Relaxed structures from a DFT study of gaseous SiF3(OCH2CF3); name: trifluoro(2,2,2-trifluoroethoxy)silane

They can include metastable forms and fragments. An ion may have rearranged or come apart. Learned potentials proposed many of the starting structures.

The neutral form of SiF3(OCH2CF3) (2 C, 6 F, 2 H, 1 O and 1 Si atoms, singlet), relaxed in ωB97X-D3(BJ):
12
pbc="F F F"
Si 0.927 -0.419 -1.573
F 1.586 0.983 -1.834
F -0.464 -0.471 -2.315
F 1.879 -1.511 -2.184
F 0.418 1.307 1.946
C -0.604 0.863 1.205
F -0.709 1.668 0.132
F -1.728 0.983 1.928
C -0.418 -0.585 0.78
O 0.739 -0.732 -0.004
H -0.307 -1.193 1.679
H -1.319 -0.892 0.241

The cation of SiF3(OCH2CF3) (2 C, 6 F, 2 H, 1 O and 1 Si atoms, charge +1, doublet), relaxed in ωB97X-D3(BJ):
12
pbc="F F F"
Si 0.97 -0.448 -1.683
F 1.682 0.927 -1.783
F -0.473 -0.42 -2.276
F 1.822 -1.638 -2.184
F 0.355 1.353 2.003
C -0.677 1.062 1.292
F -0.781 1.74 0.196
F -1.776 0.94 1.953
C -0.345 -0.759 0.675
O 0.755 -0.71 -0.01
H -0.24 -1.177 1.679
H -1.292 -0.87 0.138

The anion of SiF3(OCH2CF3) (2 C, 6 F, 2 H, 1 O and 1 Si atoms, charge -1, doublet), relaxed in ωB97X-D3(BJ):
12
pbc="F F F"
Si 1.073 -1.313 -1.414
F 0.701 -0.471 -2.776
F -0.453 -2.077 -1.343
F 2.707 -0.936 -1.431
F 0.213 0.736 2.453
C -0.5 1.095 1.369
F 0.003 2.267 0.94
F -1.763 1.354 1.807
C -0.531 0.025 0.295
O 0.758 -0.243 -0.125
H -1.031 -0.847 0.733
H -1.175 0.409 -0.508

The neutral form of SiF2(OCH2CF3) (2 C, 5 F, 2 H, 1 O and 1 Si atoms, doublet), relaxed in ωB97X-D3(BJ):
11
pbc="F F F"
Si -0.61 -1.293 -1.49
F -1.491 -2.612 -1.613
F 0.921 -1.696 -1.725
F 0.435 1.604 -0.851
C 0.155 1.411 0.454
F 1.077 2.069 1.174
F -1.038 1.967 0.693
C 0.183 -0.068 0.805
O -0.768 -0.782 0.056
H 1.2 -0.432 0.632
H -0.063 -0.168 1.863

The cation of SiF2(OCH2CF3) (2 C, 5 F, 2 H, 1 O and 1 Si atoms, charge +1, singlet), relaxed in ωB97X-D3(BJ):
11
pbc="F F F"
Si -0.225 0.395 1.875
F -1.582 0.171 2.597
F 0.975 -0.223 2.659
F 0.275 -0.46 -3.038
C -0.273 -0.537 -1.917
F 0.062 1.907 1.569
F -1.436 -0.974 -1.916
C 0.44 -0.133 -0.684
O -0.353 -0.357 0.407
H 0.733 0.922 -0.855
H 1.385 -0.71 -0.695

The anion of SiF2(OCH2CF3) (2 C, 5 F, 2 H, 1 O and 1 Si atoms, charge -1, singlet), relaxed in ωB97X-D3(BJ):
11
pbc="F F F"
Si -1.082 0.711 2.146
F -2.19 -0.472 1.679
F 0.028 -0.376 2.805
F 1.064 -0.892 -2.165
C 0.666 0.2 -1.455
F 1.745 1.002 -1.36
F -0.231 0.846 -2.226
C 0.109 -0.219 -0.111
O -0.303 0.894 0.602
H 0.906 -0.777 0.399
H -0.713 -0.918 -0.316
